Relaxed point defects in Al2Hf5N3 (R-3m)

Each is one defect in a periodic cell, named by the atoms that it adds and removes. Nearby atoms may have rearranged, and its site needn't be the most stable one. Unless it was free, the lattice is the bulk crystal's, which may come from another functional.

One Hf vacancy (Al18Hf44N27), relaxed in r2SCAN:
89
Lattice="-3.1755 3.6667 16.9414 -7.9387 -4.5834 16.9414 -1.5877 -0.9167 33.8827" pbc="T T T"
Hf -3.173 -1.832 7.191
Hf -1.586 0.916 7.198
N -1.587 -0.917 8.474
Al -3.176 -1.834 12.018
Al -1.588 0.937 12.064
Hf -4.741 -2.737 14.289
Hf -3.176 -0.028 14.287
N -6.275 -3.623 15.591
N -3.175 1.747 15.591
N -4.771 -0.911 15.658
N -1.579 -0.911 15.659
Hf -6.382 -1.886 16.941
Hf -3.175 -1.833 16.913
Hf -4.732 0.97 16.942
Hf -1.618 0.969 16.941
N -4.767 -2.752 18.219
N -3.176 0.004 18.218
Hf -6.386 -3.687 19.489
Hf -3.175 1.874 19.49
Hf -4.765 -0.914 19.562
Hf -1.584 -0.914 19.563
Al -7.939 -4.584 21.814
Al -6.352 -1.853 21.821
Al -3.174 -1.833 21.821
Al -4.747 0.929 21.821
Hf -6.354 -3.668 24.144
Hf -7.94 -0.921 24.127
Hf -4.764 -0.917 24.122
Hf -1.587 -0.917 24.114
Hf -3.175 1.836 24.14
N -7.936 -2.75 25.42
N -4.763 -2.75 25.412
N -6.35 -0.001 25.412
N -3.177 -0.003 25.404
Hf -7.939 -4.584 26.711
Hf -6.35 -1.832 26.702
Hf -3.172 -1.832 26.68
Hf -4.759 0.916 26.697
Al -6.352 -3.667 29.003
Al -7.957 -0.924 29.003
Al -4.746 -0.926 29.003
Al -1.587 -0.916 29.01
Al -3.158 1.823 29.005
Hf -4.788 0.93 31.228
Hf -7.943 -4.586 31.261
Hf -9.562 -1.813 31.334
Hf -6.352 -1.83 31.262
Hf -3.14 -1.813 31.335
N -3.25 0.044 32.532
N -7.942 -2.748 32.606
N -4.759 -2.748 32.605
N -6.35 -0.01 32.599
Hf -6.351 -3.667 33.911
Hf -8 -0.917 33.882
Hf -4.702 -0.917 33.883
Hf -3.145 1.781 33.883
N -7.948 -4.589 35.165
N -9.452 -1.877 35.234
N -3.251 -1.877 35.233
N -6.352 -1.824 35.166
N -4.76 0.915 35.159
Hf -3.14 -0.02 36.432
Hf -7.914 -2.763 36.538
Hf -4.786 -2.763 36.535
Hf -6.349 -0.003 36.503
Al -9.544 -3.656 38.76
Al -6.35 -3.666 38.806
Al -7.956 -0.907 38.763
Al -4.745 -0.909 38.763
Hf -7.943 -2.749 41.069
Hf -6.352 -0.001 41.063
N -7.939 -4.584 42.35
N -4.766 0.917 42.346
N -9.525 -1.831 42.361
N -6.352 -1.832 42.353
Hf -9.527 -3.669 43.626
Hf -6.353 -3.668 43.633
Hf -7.937 -0.917 43.643
Hf -4.762 -0.912 43.638
Al -7.955 -2.762 45.944
Al -6.35 0.02 45.944
Hf -7.937 -0.92 48.204
Hf -9.527 -3.707 48.275
N -9.526 -1.837 49.548
N -7.931 -0.922 52.107
N -9.527 -3.58 52.175
Hf -9.526 -1.806 53.479
Al -11.114 -2.771 55.701
Hf -11.116 -2.749 60.567

One N vacancy (Al18Hf45N26), relaxed in r2SCAN:
89
Lattice="-3.1755 3.6667 16.9414 -7.9387 -4.5834 16.9414 -1.5877 -0.9167 33.8827" pbc="T T T"
Hf -3.176 -1.834 7.198
Hf -1.589 0.916 7.197
N -1.588 -0.917 8.475
Al -3.184 -1.839 12.046
Al -1.582 0.913 12.051
Hf -4.761 -2.749 14.322
Hf -3.169 -0.002 14.312
N -1.602 -0.925 15.646
N -6.347 -3.664 15.658
N -4.764 -0.92 15.659
N -3.171 1.83 15.653
Hf -1.62 0.935 16.902
Hf -7.929 -4.578 16.959
Hf -3.167 -1.829 16.951
Hf -4.763 0.906 16.959
N -4.763 -2.75 18.226
N -3.19 -0.007 18.226
Hf -6.348 -3.665 19.581
Hf -4.763 -0.919 19.583
Hf -1.602 -0.925 19.567
Hf -3.156 1.822 19.561
Al -7.945 -4.587 21.839
Al -6.373 -1.822 21.84
Al -3.151 -1.819 21.841
Al -4.763 0.927 21.839
Hf -6.355 -3.669 24.132
Hf -7.94 -0.917 24.137
Hf -4.764 -0.914 24.131
Hf -1.588 -0.917 24.137
Hf -3.177 1.833 24.138
N -4.764 -2.75 25.408
N -7.938 -2.75 25.416
N -6.349 -0.001 25.417
N -3.177 0 25.416
Hf -7.937 -4.582 26.694
Hf -6.35 -1.834 26.697
Hf -3.175 -1.833 26.693
Hf -4.761 0.918 26.699
Al -6.358 -3.671 28.992
Al -7.937 -0.908 28.988
Al -4.755 -0.919 28.989
Al -1.599 -0.923 28.99
Al -3.176 1.84 28.993
Hf -7.939 -4.584 31.282
Hf -9.522 -1.838 31.254
Hf -6.356 -1.838 31.254
Hf -3.175 -1.833 31.266
Hf -4.761 0.923 31.253
N -4.768 -2.753 32.594
N -7.939 -2.733 32.587
N -6.354 0.001 32.601
N -3.176 0.005 32.594
Hf -6.318 -3.648 33.842
Hf -3.175 1.796 33.843
Hf -7.939 -0.926 33.892
Hf -4.773 -0.911 33.9
N -9.527 -1.817 35.167
N -6.35 -1.817 35.167
N -3.175 -1.833 35.181
N -4.777 0.907 35.168
Hf -4.784 -2.762 36.503
Hf -7.938 -2.734 36.51
Hf -6.353 0.001 36.524
Hf -3.175 0.023 36.503
Al -9.518 -3.672 38.785
Al -6.36 -3.672 38.785
Al -7.94 -0.942 38.782
Al -4.755 -0.922 38.781
Hf -7.94 -2.751 41.078
Hf -6.349 -0.002 41.073
N -7.939 -4.584 42.359
N -9.526 -1.833 42.357
N -6.351 -1.831 42.358
N -4.764 0.916 42.357
Hf -9.526 -3.666 43.641
Hf -6.35 -3.666 43.636
Hf -7.939 -0.916 43.639
Hf -4.761 -0.915 43.641
Al -7.93 -2.753 45.929
Al -6.349 0.008 45.931
Hf -9.529 -3.66 48.196
Hf -7.946 -0.918 48.196
N -9.512 -1.842 49.528
Hf -7.947 -2.745 50.833
N -9.513 -3.675 52.108
N -7.924 -0.924 52.109
Hf -9.512 -1.841 53.451
Al -11.114 -2.74 55.726
Hf -11.113 -2.75 60.583
